Relaxed point defects in Sm4Ni2CaCdO12 (P-1)

Each is one defect in a periodic cell, named by the atoms that it adds and removes. Nearby atoms may have rearranged, and its site needn't be the most stable one. Unless it was free, the lattice is the bulk crystal's, which may come from another functional.

One interstitial Ni atom (Ca4Cd4Ni9O48Sm16, charge +3, atomic moments summing to 1 μB), loosely relaxed in r2SCAN:
81
Lattice="10.8143 0.0081 0.0078 -5.3795 5.7356 -7.7845 5.3781 5.7744 7.8169" pbc="T T T"
O -0.507 5.511 -6.065
O 4.838 5.559 -6.007
Sm -2.751 6.068 -5.855
Sm 2.635 6.1 -5.86
O 1.751 4.463 -4.465
O 7.179 4.518 -4.371
O 6.714 7.565 -4.353
O 1.209 7.604 -4.116
Ni 8.076 2.986 -3.855
Ca -0.027 5.772 -3.881
Ca 5.432 5.755 -3.861
Ni -2.614 8.597 -3.862
Ni 2.744 8.618 -3.851
O 4.175 3.917 -3.486
O -1.286 4.018 -3.383
O 3.66 7.041 -3.44
O -1.764 7.108 -3.184
O 1.939 3.257 -2.292
O 7.358 8.999 -2.236
O 7.438 3.2 -2.12
O 2.263 8.827 -2.064
Sm -0.228 2.524 -2.036
Sm 5.272 2.491 -1.97
Sm 2.767 5.425 -1.91
Sm 5.215 8.209 -1.926
Sm 0.012 8.278 -1.878
Sm 8.162 5.421 -1.827
O 5.86 5.901 -1.666
O 0.562 6.005 -1.72
O 3.931 0.951 -0.492
Cd 2.473 2.454 -0.46
O 4.575 9.921 -0.524
O 9.325 1.073 -0.359
O 9.988 4.112 -0.367
O 9.911 9.913 -0.396
O 3.814 6.788 -0.28
O 4.257 4.034 -0.218
O 9.266 6.694 -0.229
Cd 8.101 2.875 -0.065
Cd 8.075 8.569 -0.126
Ni 0.021 0.017 0.017
Ni 5.314 5.719 0.097
Ni 0.048 5.76 0.05
Cd 2.768 8.764 0.073
O 1.725 4.764 0.295
O 1.535 10.514 0.432
O 7.014 10.496 0.355
O 6.38 1.564 0.5
O 6.893 4.728 0.473
O 6.306 7.264 0.52
O 0.905 7.44 0.479
O 0.921 1.542 0.619
Ni 3.079 4.089 1.371
O 4.584 5.363 1.827
O 10.37 5.517 1.821
Sm 5.631 9.071 1.894
Sm 5.825 3.216 2.004
Sm 10.759 3.172 1.965
Sm 8.109 6.157 1.979
Sm 2.488 6.564 2.012
Sm 10.802 9.096 1.952
O 8.519 2.681 2.114
O 8.616 8.428 2.083
O 3.612 2.548 2.246
O 3.376 8.596 2.21
O 12.813 4.349 2.931
O 7.212 4.524 3.527
O 6.531 7.622 3.48
O 11.926 7.728 3.523
Ca 10.913 5.715 3.943
Ca 5.352 5.777 3.911
Ni 8.041 8.672 3.857
O 9.703 3.87 4.203
O 3.527 7.094 4.4
O 9.027 7.057 4.356
O 4.188 3.947 4.468
Sm 8.201 5.347 5.78
Sm 13.675 5.414 5.996
O 11.467 6.08 6.034
O 6.012 6.069 6.077
Ni 10.851 5.773 7.773

One interstitial Ni atom (Ca4Cd4Ni9O48Sm16, charge +1, atomic moments summing to 1 μB), loosely relaxed in r2SCAN:
81
Lattice="10.8143 0.0081 0.0078 -5.3795 5.7356 -7.7845 5.3781 5.7744 7.8169" pbc="T T T"
Ni 5.446 5.755 -7.738
O 4.575 5.388 -6.116
O -0.302 5.51 -5.994
Sm 2.438 6.128 -5.906
Sm -2.614 5.957 -5.78
O 1.778 4.363 -4.62
O 7.084 4.528 -4.227
O 1.149 7.636 -4.215
O 6.621 7.561 -4.125
Ca 5.244 5.818 -4.001
Ni 2.689 2.893 -3.918
Ni -2.634 8.568 -3.878
Ni 8.073 2.988 -3.846
Ca 0.113 5.669 -3.77
Ni 2.697 8.628 -3.847
O 4.175 3.924 -3.377
O -1.349 4.093 -3.378
O -1.751 7.013 -3.336
O 3.563 7.085 -3.251
O 1.858 3.359 -2.304
O 7.557 8.971 -2.16
Sm -0.283 2.566 -2.093
O 7.481 3.098 -2.079
O 2.034 8.991 -2.137
Sm -0.122 8.206 -1.966
Sm 7.933 5.448 -1.943
Sm 5.385 8.208 -1.885
Sm 5.236 2.545 -1.759
O 5.655 5.836 -1.761
Sm 2.912 5.396 -1.697
O 0.693 6.048 -1.679
O 9.935 10.065 -0.727
O 9.368 1.106 -0.502
Cd 2.25 2.268 -0.529
O 9.222 6.606 -0.386
O 4.548 9.855 -0.407
O 10.222 4.002 -0.311
O 3.816 0.834 -0.239
O 3.9 6.935 -0.152
O 4.013 3.813 -0.089
Cd 8.218 2.94 0.019
Cd 2.581 8.695 -0.035
Cd 8.352 8.708 0.037
Ni 0.036 5.777 0.055
Ni 5.398 5.825 0.094
O 7.048 10.559 0.215
O 6.886 4.674 0.307
O 6.531 7.488 0.304
O 6.321 1.649 0.383
O 1.812 5.152 0.426
O 0.721 7.508 0.484
O 1.432 10.446 0.618
O 0.906 1.402 0.901
Ni 2.723 3.877 1.337
O 10.161 5.465 1.765
Sm 7.931 6.16 1.83
Sm 5.609 8.98 1.787
O 5.027 5.677 1.913
Sm 5.599 3.324 1.971
Sm 2.848 6.491 2.036
Sm 10.769 3.193 2.051
Sm 10.922 9.054 2.08
O 3.437 2.475 2.205
O 8.614 2.56 2.174
O 8.8 8.288 2.201
O 3.287 8.749 2.173
O 12.681 4.348 3.001
O 7.261 4.503 3.375
O 6.578 7.607 3.438
O 12.048 7.639 3.517
Ca 10.825 5.841 3.803
Ca 5.529 5.715 4.118
O 4.239 3.916 4.223
O 9.691 3.882 4.29
O 3.632 7.099 4.327
O 9.024 7.16 4.595
Sm 8.421 5.315 5.819
Sm 13.541 5.476 5.911
O 11.225 6.018 5.988
O 6.288 6.263 6.229
Ni 10.819 5.758 7.793

O in place of one Ca atom (Ca3Cd4Ni8O49Sm16, charge -4), loosely relaxed in r2SCAN:
80
Lattice="10.8143 0.0081 0.0078 -5.3795 5.7356 -7.7845 5.3781 5.7744 7.8169" pbc="T T T"
Ni 0.022 5.736 -7.761
O 4.948 5.627 -6.062
O -0.731 5.495 -6.038
Sm 2.795 6.15 -5.756
Sm -3.084 6.189 -5.619
O 1.853 4.508 -4.356
O 7.307 4.406 -4.25
O 1.098 7.67 -4.221
O 6.573 7.763 -4.242
Ca 0.009 5.752 -3.89
O 5.402 5.77 -3.855
O 4.263 3.746 -3.528
O -1.084 3.833 -3.537
O 3.509 7.097 -3.508
O -1.835 6.989 -3.405
Sm 5.288 8.009 -2.194
O 2.121 3.107 -2.141
O 7.575 3.071 -2.086
Sm 3.099 5.3 -2.144
O 2.072 8.924 -2.106
O 7.473 8.875 -2.086
Sm -0.086 2.473 -1.955
Sm 8.064 5.346 -1.998
Sm 5.352 2.48 -1.945
Sm -0.101 8.206 -1.892
O 5.923 5.878 -1.676
O 0.742 5.992 -1.737
O 3.939 1.063 -0.501
O 4.508 4.095 -0.479
O 9.888 4.18 -0.537
O 9.269 6.76 -0.476
O 4.546 9.868 -0.526
O 9.906 9.941 -0.468
O 9.298 1.03 -0.408
O 3.836 6.743 -0.436
Cd 2.708 2.878 0.01
Cd 8.103 2.879 0.013
Ni 0.004 5.758 -0.008
Cd 2.71 8.635 0.022
Cd 8.1 8.635 0.025
Ni 5.378 5.739 0.059
O 0.902 1.665 0.49
O 1.47 4.696 0.504
O 6.922 4.733 0.453
O 6.31 7.329 0.549
O 1.575 10.525 0.476
O 6.946 10.517 0.542
O 6.327 1.581 0.577
O 0.86 7.404 0.56
O 4.674 5.459 1.83
O 10.17 5.523 1.763
Sm 2.556 6.157 1.928
Sm 7.98 6.175 1.948
Sm 5.504 9.064 1.946
Sm 5.495 3.286 1.976
Sm 10.862 3.292 1.957
O 8.639 2.695 2.113
O 8.735 8.41 2.138
O 3.289 2.644 2.16
O 3.328 8.347 2.157
Sm 10.927 9.246 2.227
O 7.145 4.574 3.372
O 12.613 4.55 3.464
O 6.508 7.634 3.458
O 11.995 7.622 3.58
Ni 8.015 2.945 3.898
Ni 13.506 2.948 3.932
Ca 5.387 5.77 3.914
Ca 10.8 5.766 3.928
Ni 2.758 8.592 3.937
Ni 8.09 8.596 3.908
O 9.597 3.918 4.257
O 4.27 3.905 4.385
O 8.986 6.992 4.366
O 3.633 6.97 4.469
Sm 8.214 5.38 5.898
Sm 13.627 5.368 5.904
O 6.09 6.068 6.004
O 11.441 6.027 6.083
Ni 5.41 5.792 7.784

O in place of one Sm atom (Ca4Cd4Ni8O49Sm15, charge +1, atomic moments summing to 1.7 μB), loosely relaxed in r2SCAN:
80
Lattice="10.8143 0.0081 0.0078 -5.3795 5.7356 -7.7845 5.3781 5.7744 7.8169" pbc="T T T"
O 4.62 5.293 -6.096
O -0.278 5.599 -5.96
Sm 2.487 6.074 -6.044
Sm -2.517 5.992 -5.749
O 1.855 4.368 -4.59
O 1.423 7.569 -4.552
O 7.14 4.51 -4.239
Ca 5.267 5.912 -4.042
O 6.694 7.682 -4.037
O -1.154 3.914 -3.758
Ca 0.229 5.708 -3.757
O 4.261 3.905 -3.458
O -1.749 6.934 -3.511
O 3.659 7.21 -3.137
Sm -0.17 2.507 -2.154
O 2.022 3.233 -2.165
O 1.799 9.04 -2.205
O 7.673 3.045 -2.093
O 7.753 8.863 -2.061
Sm 8.065 5.368 -1.978
Sm 5.345 2.458 -1.924
Sm -0.362 8.241 -1.948
Sm 2.994 5.351 -1.789
O 5.813 5.997 -1.82
Sm 5.4 8.348 -1.784
O 0.801 6.25 -1.651
O 9.974 4.291 -0.9
O 9.835 10.065 -0.707
O 9.281 1.065 -0.407
O 4.488 4.14 -0.353
O 9.272 6.735 -0.403
O 3.853 1.084 -0.187
O 3.877 6.813 -0.193
Cd 2.443 8.489 -0.154
O 4.382 9.896 -0.208
Ni 0.035 5.7 -0.066
Ni 5.43 5.772 0
Cd 2.354 2.865 0.082
Cd 8.372 3.004 0.073
Ni 10.749 11.48 0.06
O 7.002 4.742 0.21
Cd 8.27 8.714 0.191
O 6.933 10.466 0.221
O 6.424 1.639 0.276
O 1.666 4.871 0.277
O 6.353 7.433 0.394
O 1.479 10.436 0.509
O 0.971 1.247 0.78
O 0.812 7.187 0.812
O 9.935 5.049 1.602
O 5.063 5.579 1.819
Sm 5.462 3.221 1.85
Sm 7.76 6.173 1.876
Sm 2.747 6.102 1.964
Sm 5.379 8.993 1.952
O 3.234 2.585 2.097
O 10.263 3.634 2.066
O 3.075 8.445 2.079
O 8.879 8.178 2.235
Sm 11.037 8.992 2.162
O 9.087 2.862 2.256
O 7.216 4.435 3.234
O 6.575 7.595 3.494
O 12.786 4.621 3.621
Ca 10.712 5.588 3.723
O 11.958 7.555 3.739
Ni 2.753 2.921 3.868
Ni 8.126 8.616 3.926
Ni 13.49 8.633 3.916
Ni 8.12 2.975 3.99
O 4.356 3.761 4.051
Ca 5.501 5.627 4.067
O 3.676 7.037 4.262
O 9.028 7.079 4.563
O 9.46 4.016 4.695
Sm 13.405 5.495 5.831
O 11.133 5.887 5.992
Sm 8.268 5.457 6.06
O 6.075 6.179 6.176
Ni 10.775 5.781 7.814

O in place of one Sm atom (Ca4Cd4Ni8O49Sm15, charge -1), loosely relaxed in r2SCAN:
80
Lattice="10.8143 0.0081 0.0078 -5.3795 5.7356 -7.7845 5.3781 5.7744 7.8169" pbc="T T T"
O 4.636 5.271 -6.103
Sm 2.52 6.097 -6.061
O -0.345 5.596 -5.972
Sm -2.661 6.121 -5.764
O 1.869 4.369 -4.64
O 1.426 7.571 -4.565
O 7.159 4.497 -4.258
Ca 5.282 5.965 -4.084
O 6.691 7.575 -3.956
Ni -2.633 8.621 -3.871
O -1.127 3.869 -3.764
Ca 0.221 5.694 -3.782
O 4.261 3.909 -3.451
O -1.664 6.962 -3.5
O 3.634 7.196 -3.149
O 1.996 3.256 -2.2
O 1.805 9.038 -2.21
Sm -0.181 2.495 -2.121
O 7.664 3.097 -2.102
Sm 8.025 5.431 -2.032
Sm -0.359 8.261 -1.956
O 7.792 8.83 -2.022
Sm 5.351 2.46 -1.917
Sm 5.469 8.31 -1.886
Sm 3.007 5.341 -1.799
O 5.758 5.949 -1.802
O 0.814 6.258 -1.663
O 9.955 4.325 -0.939
O 9.842 10.05 -0.694
O 9.297 1.073 -0.402
O 9.263 6.742 -0.406
O 4.461 4.12 -0.327
O 3.862 1.091 -0.196
O 3.861 6.78 -0.18
Cd 2.47 8.469 -0.162
O 4.422 9.878 -0.247
Ni 0.031 5.709 -0.081
Ni 5.397 0.012 0.001
Ni 5.409 5.752 0.008
Cd 2.284 2.825 0.079
Cd 8.378 3.026 0.052
Ni 10.815 11.491 0.073
O 6.989 4.738 0.209
Cd 8.285 8.733 0.228
O 6.949 10.487 0.234
O 6.42 1.651 0.291
O 1.655 4.864 0.264
O 6.353 7.423 0.369
O 1.498 10.396 0.502
O 0.823 7.174 0.815
O 0.927 1.331 0.85
O 9.928 5.062 1.599
O 5.057 5.576 1.833
Sm 5.436 3.214 1.878
Sm 7.754 6.175 1.856
Sm 5.34 9.015 1.921
Sm 2.737 6.043 1.986
O 3.22 2.665 2.116
O 10.258 3.642 2.065
O 3.076 8.373 2.088
Sm 11.071 8.996 2.147
O 9.077 2.873 2.249
O 8.916 8.151 2.246
O 7.232 4.448 3.229
O 6.582 7.603 3.453
O 12.736 4.592 3.663
Ca 10.7 5.592 3.738
O 11.948 7.561 3.75
Ni 2.682 8.613 3.911
Ni 8.128 8.622 3.914
Ni 8.119 2.977 3.984
O 4.362 3.818 4.082
Ca 5.528 5.646 4.07
O 3.672 7.021 4.3
O 9.016 7.085 4.591
O 9.46 4.011 4.694
Sm 13.445 5.451 5.844
O 11.164 5.908 5.995
Sm 8.282 5.437 6.089
O 6.109 6.181 6.172

O in place of one Sm atom (Ca4Cd4Ni8O49Sm15, charge -3), loosely relaxed in r2SCAN:
80
Lattice="10.8143 0.0081 0.0078 -5.3795 5.7356 -7.7845 5.3781 5.7744 7.8169" pbc="T T T"
O -0.052 5.372 -6.116
O 4.712 5.519 -6.063
Sm 2.46 6.057 -5.745
O 1.699 4.404 -4.251
O 7.105 4.33 -4.241
O 1.128 7.598 -4.231
Ca -0.455 5.938 -4.1
Ca 5.541 5.807 -4.02
O 6.4 7.824 -4.033
Ni 2.687 8.589 -3.863
Ni 8.011 8.699 -3.681
O -1.196 3.878 -3.512
O 4.208 3.917 -3.54
O 3.574 6.961 -3.384
O -1.951 7.176 -3.001
O 2.184 2.986 -2.08
O 7.558 3.032 -2.092
O 2.136 8.859 -2.08
Sm -0.092 2.472 -1.951
Sm 5.309 2.53 -2.025
O 7.313 9.028 -2.011
Sm 2.708 5.257 -1.913
Sm 5.18 8.173 -1.943
Sm 8.152 5.302 -1.848
O 0.483 5.931 -1.813
Sm -0.071 8.207 -1.848
O 5.929 5.923 -1.749
O 4.075 1.022 -0.667
O 9.318 1.047 -0.497
O 9.858 4.148 -0.484
O 4.586 9.924 -0.533
O 4.442 4.076 -0.425
O 3.787 6.717 -0.354
O 9.925 9.863 -0.414
O 9.211 6.704 -0.25
Cd 8.163 2.82 0.047
Ni 5.354 5.713 0.023
Ni 10.793 5.711 0
Cd 8.068 8.609 -0.004
Cd 2.725 2.506 0.11
Cd 2.745 8.747 0.083
O 7.176 10.603 0.228
O 1.549 4.664 0.324
O 0.729 1.717 0.354
O 6.942 4.725 0.389
O 0.901 7.339 0.444
O 1.484 10.485 0.442
O 6.387 1.618 0.465
O 6.278 7.32 0.541
O 4.774 5.482 1.783
O 10.257 5.459 1.776
Sm 5.53 3.239 1.901
Sm 2.56 6.133 1.871
Sm 8.043 6.153 1.948
Sm 10.951 9.102 1.945
Sm 10.942 3.221 1.965
O 3.929 1.585 2.056
O 8.659 8.424 2.135
Sm 5.478 8.958 2.071
O 8.705 2.568 2.173
O 3.29 8.352 2.155
O 3.157 2.837 2.34
O 7.17 4.445 3.388
O 12.617 4.54 3.404
O 11.976 7.577 3.469
O 6.576 7.563 3.561
Ca 5.378 5.696 3.917
Ca 10.811 5.723 3.927
Ni 8.085 8.615 3.931
Ni 13.485 8.607 3.938
O 9.56 3.913 4.309
O 9.022 7.006 4.305
O 3.672 7.04 4.37
O 4.16 3.906 4.474
Sm 8.195 5.397 5.896
Sm 13.642 5.426 5.9
O 5.994 5.97 6.042
O 11.492 6.105 5.96
Ni 10.95 5.777 7.713
Ni 16.177 5.777 7.812

O in place of one Sm atom (Ca4Cd4Ni8O49Sm15, charge -2, atomic moments summing to 0.9 μB), loosely relaxed in r2SCAN:
80
Lattice="10.8143 0.0081 0.0078 -5.3795 5.7356 -7.7845 5.3781 5.7744 7.8169" pbc="T T T"
O -0.067 5.363 -6.122
O 4.701 5.512 -6.048
Sm 2.454 6.063 -5.733
O 7.131 4.314 -4.354
O 1.7 4.411 -4.234
O 1.126 7.604 -4.213
Ca -0.442 5.927 -4.1
Ca 5.529 5.814 -4.015
O 6.411 7.813 -4.041
Ni 2.686 8.597 -3.858
Ni 8.009 8.701 -3.685
O 4.226 3.913 -3.558
O -1.199 3.877 -3.519
O 3.576 6.971 -3.385
O -1.954 7.177 -3.001
O 2.213 2.987 -2.074
O 7.521 3.078 -2.14
O 2.137 8.87 -2.063
Sm -0.058 2.499 -1.963
Sm 5.278 2.517 -2.006
O 7.306 9.041 -2.02
Sm 2.704 5.262 -1.921
Sm -0.07 8.202 -1.863
Sm 5.187 8.168 -1.948
Sm 8.169 5.333 -1.817
O 0.472 5.922 -1.817
O 5.935 5.908 -1.759
O 4.052 1.002 -0.642
O 9.331 1.043 -0.489
O 9.859 4.145 -0.478
O 4.572 9.921 -0.536
O 4.444 4.073 -0.417
O 3.802 6.705 -0.364
O 9.962 9.858 -0.39
O 9.228 6.721 -0.246
Ni 10.8 0.036 0.034
Cd 8.149 2.82 0.017
Ni -0.017 5.703 -0.006
Ni 5.363 5.703 0.02
Cd 8.071 8.608 -0.028
Cd 2.728 2.527 0.125
Cd 2.756 8.715 0.083
O 7.17 10.592 0.242
O 1.544 4.655 0.317
O 0.732 1.717 0.388
O 6.949 4.718 0.39
O 0.912 7.345 0.444
O 6.383 1.612 0.459
O 6.288 7.311 0.518
O 1.44 10.475 0.481
O 4.794 5.488 1.789
O 10.256 5.477 1.775
Sm 5.538 3.245 1.913
Sm 2.573 6.115 1.854
Sm 8.03 6.14 1.949
Sm 10.92 3.235 1.987
Sm 10.852 9.026 1.958
O 3.932 1.595 2.07
O 3.323 8.328 2.145
O 8.609 8.424 2.128
Sm 5.512 8.957 2.059
O 8.672 2.582 2.168
O 3.167 2.818 2.338
O 7.164 4.454 3.408
O 12.621 4.539 3.393
O 11.987 7.578 3.449
O 6.577 7.562 3.584
Ca 5.372 5.704 3.94
Ca 10.826 5.725 3.916
Ni 2.684 8.598 3.896
Ni 8.085 8.616 3.933
O 9.565 3.916 4.302
O 9.041 7.015 4.293
O 3.654 7.061 4.393
O 4.155 3.914 4.481
Sm 8.222 5.408 5.85
Sm 13.622 5.42 5.901
O 11.478 6.109 5.962
O 6.018 5.989 6.079
Ni 10.94 5.769 7.716

Ca in place of one O atom (Ca5Cd4Ni8O47Sm16, charge +2), loosely relaxed in r2SCAN:
80
Lattice="10.8143 0.0081 0.0078 -5.3795 5.7356 -7.7845 5.3781 5.7744 7.8169" pbc="T T T"
O 4.862 5.734 -6.017
O -0.244 5.599 -5.925
Sm 2.54 6.085 -5.755
Sm -2.454 6.153 -5.79
O 1.862 4.386 -4.352
O 7.244 4.511 -4.332
O 6.362 8.086 -4.298
O 1.124 7.554 -4.154
Ca 5.533 5.993 -3.931
Ni 2.629 8.62 -3.803
O -1.096 3.755 -3.649
O 4.35 3.881 -3.599
Ca 0.127 5.6 -3.634
O -1.741 6.738 -3.4
O 3.623 7.078 -3.31
O 7.597 3.003 -2.164
Sm 0.022 2.446 -2.109
O 2.2 3.129 -2.081
O 1.987 8.947 -2.069
O 7.295 9.098 -2.134
Sm 5.356 2.394 -1.978
Sm 3.001 5.306 -2.001
Sm 8.153 5.278 -1.984
Sm -0.208 8.164 -1.998
O 5.872 5.966 -1.778
Sm 5.155 8.195 -1.708
O 0.888 6.036 -1.507
O 10.029 4.107 -0.695
O 4.519 4.109 -0.487
O 9.305 6.717 -0.519
O 9.544 1.224 -0.377
O 9.977 9.907 -0.353
O 4.01 1.046 -0.246
O 3.77 6.67 -0.238
O 4.5 9.88 -0.25
Ni 0.151 0.043 0.011
Cd 8.157 2.92 -0.046
Ni 5.39 5.691 -0.014
Cd 2.461 8.499 -0.02
Cd 8.143 8.544 -0.012
Cd 2.718 3.011 0.116
Ni 10.768 5.663 0.092
Ni 5.527 11.487 0.052
O 6.931 4.697 0.231
O 6.488 1.543 0.403
O 6.25 7.362 0.435
O 7.097 10.479 0.396
O 1.213 1.487 0.481
O 1.635 10.512 0.509
O 0.731 7.233 0.874
O 1.362 4.665 0.964
Sm 10.632 2.893 1.592
O 9.741 5.093 1.6
O 5.026 5.449 1.801
Sm 5.573 3.101 1.916
Sm 7.61 6.041 1.888
Sm 2.849 6.18 1.935
Sm 5.493 9.051 1.984
Sm 11.011 9.359 1.974
O 3.253 8.41 2.075
O 8.485 2.565 2.174
O 3.364 2.7 2.224
O 8.776 8.244 2.156
Ca 10.283 6.746 2.794
O 7.075 4.363 3.358
O 6.578 7.585 3.544
O 12.009 7.594 3.598
Ni 2.712 8.576 3.883
Ni 8.153 8.604 3.936
Ni 13.444 3.006 3.952
Ca 5.412 5.63 4.026
Ca 11.447 4.651 4.17
O 3.564 6.923 4.285
O 4.083 3.995 4.499
O 9.467 3.98 4.486
O 9.031 7.053 4.551
Sm 8.32 5.407 6.033
O 11.38 5.924 6.014
O 6.075 5.992 6.085
Sm 13.737 5.471 6.166

Ca in place of one O atom (Ca5Cd4Ni8O47Sm16, charge +3, atomic moments summing to 0.9 μB), loosely relaxed in r2SCAN:
80
Lattice="10.8143 0.0081 0.0078 -5.3795 5.7356 -7.7845 5.3781 5.7744 7.8169" pbc="T T T"
O 4.865 5.749 -6.02
O -0.244 5.601 -5.93
Sm -2.468 6.096 -5.861
Sm 2.539 6.078 -5.742
O 1.835 4.396 -4.323
O 7.244 4.512 -4.338
O 6.403 8.083 -4.312
O 1.127 7.564 -4.132
Ca 5.536 5.986 -3.929
Ni 2.64 8.619 -3.804
Ni 8.138 8.551 -3.785
O -1.116 3.79 -3.62
O 4.34 3.886 -3.608
Ca 0.086 5.64 -3.645
O -1.808 6.824 -3.384
O 3.631 7.075 -3.321
O 7.579 3.007 -2.164
O 7.315 9.068 -2.154
Sm 0.032 2.456 -2.112
O 2.219 3.114 -2.078
O 2.034 8.937 -2.057
Sm 5.342 2.395 -1.985
Sm 2.989 5.305 -2.007
Sm 8.137 5.266 -1.954
Sm -0.14 8.192 -1.928
O 5.876 5.969 -1.776
Sm 5.135 8.189 -1.702
O 0.866 6.025 -1.517
O 10.027 4.095 -0.668
O 4.518 4.109 -0.488
O 9.314 6.708 -0.518
O 9.547 1.236 -0.377
O 4.006 1.036 -0.266
O 4.496 9.887 -0.254
O 9.968 9.92 -0.35
O 3.772 6.676 -0.246
Ni 0.145 0.052 0.004
Cd 8.142 2.911 -0.049
Ni 5.389 5.689 -0.014
Cd 2.499 8.535 0.002
Cd 8.138 8.535 -0.018
Ni 5.526 11.484 0.046
Cd 2.725 3.013 0.13
Ni 10.769 5.658 0.099
O 6.937 4.705 0.228
O 6.486 1.534 0.4
O 6.249 7.36 0.438
O 7.095 10.477 0.393
O 1.211 1.49 0.468
O 1.617 10.512 0.491
O 0.732 7.257 0.839
O 1.373 4.669 0.987
Sm 10.617 2.888 1.583
O 9.749 5.091 1.61
O 5.019 5.441 1.799
Sm 5.592 3.101 1.921
Sm 7.608 6.041 1.901
Sm 2.855 6.226 1.91
Sm 5.515 9.054 1.994
Sm 10.993 9.372 1.973
O 3.27 8.443 2.087
O 3.381 2.64 2.24
O 8.466 2.565 2.17
O 8.754 8.261 2.151
Ca 10.286 6.771 2.766
O 7.077 4.368 3.382
O 6.57 7.583 3.554
O 12.017 7.593 3.581
Ni 2.707 8.588 3.889
Ni 8.144 8.608 3.937
Ca 5.388 5.625 4.021
Ca 11.457 4.661 4.161
O 3.558 6.927 4.29
O 4.067 3.953 4.482
O 9.494 3.971 4.462
O 9.032 7.054 4.526
Sm 8.311 5.415 5.997
O 11.384 5.91 6.007
O 6.06 5.985 6.075
Sm 13.735 5.493 6.196

Ca in place of one Ni atom (Ca5Cd4Ni7O48Sm16, charge -2), loosely relaxed in r2SCAN:
80
Lattice="10.8143 0.0081 0.0078 -5.3795 5.7356 -7.7845 5.3781 5.7744 7.8169" pbc="T T T"
O -0.75 5.287 -6.116
O 4.988 5.444 -5.993
Sm -2.925 6.131 -6.023
Sm 2.769 6.111 -5.783
O 7.238 4.325 -4.708
O 6.444 7.416 -4.614
O 1.77 4.505 -4.208
O 1.157 7.636 -4.069
Ca -0.14 5.832 -4.001
Ca 5.59 5.623 -3.78
O 4.281 3.842 -3.724
O 3.634 6.957 -3.544
O -1.216 3.93 -3.367
O -1.649 6.948 -2.956
O 7.249 3.329 -2.268
O 2.371 3.063 -2.057
Sm 5.116 2.469 -2.047
Sm 2.708 5.398 -1.965
Sm 5.076 8.246 -1.992
O 2.353 8.798 -2.035
O 7.068 9.218 -1.975
Sm 0.068 2.579 -1.889
Sm 0.023 8.262 -1.854
O 0.507 5.889 -1.772
Sm 8.331 5.362 -1.749
O 6.156 6.194 -1.659
O 4.525 4.28 -0.74
O 4.477 10.03 -0.676
O 3.895 1.02 -0.544
O 3.872 6.801 -0.416
O 9.851 4.11 -0.332
O 9.879 9.843 -0.283
Cd 7.922 2.74 -0.237
O 9.252 6.793 -0.156
O 9.232 0.993 -0.114
Cd 7.897 8.531 -0.136
Ni -0.002 5.752 0.013
Ni 5.406 5.756 0.018
Ni -0.001 11.508 0.032
Cd 2.913 2.981 0.175
O 1.56 4.721 0.188
O 1.581 10.521 0.155
O 0.934 1.671 0.323
Cd 2.89 8.773 0.272
O 0.96 7.402 0.368
O 6.939 4.712 0.452
O 6.916 10.493 0.582
O 6.335 1.482 0.711
O 6.286 7.232 0.776
O 4.655 5.319 1.696
O 10.301 5.623 1.807
Sm 2.48 6.15 1.783
Sm 10.786 3.25 1.892
Sm 10.744 8.934 1.925
O 3.743 2.296 2.013
Sm 5.735 3.266 2.024
Sm 8.101 6.117 2.002
O 8.454 2.718 2.072
O 8.441 8.45 2.094
Sm 5.694 9.039 2.085
O 3.561 8.183 2.304
O 12.457 4.565 2.988
O 12.028 7.582 3.403
O 7.173 4.556 3.581
Ca 5.22 5.891 3.818
O 6.53 7.671 3.76
Ca 2.688 2.886 3.907
Ni 8.093 2.889 3.911
Ni 2.688 8.639 3.923
Ni 8.095 8.644 3.927
Ca 10.95 5.682 4.037
O 9.65 3.881 4.106
O 9.04 7.007 4.244
O 4.361 4.102 4.658
O 3.572 7.188 4.748
Sm 8.044 5.403 5.82
O 5.826 6.07 6.032
Sm 13.734 5.383 6.068
O 11.559 6.223 6.152
Ni 10.784 5.776 7.819
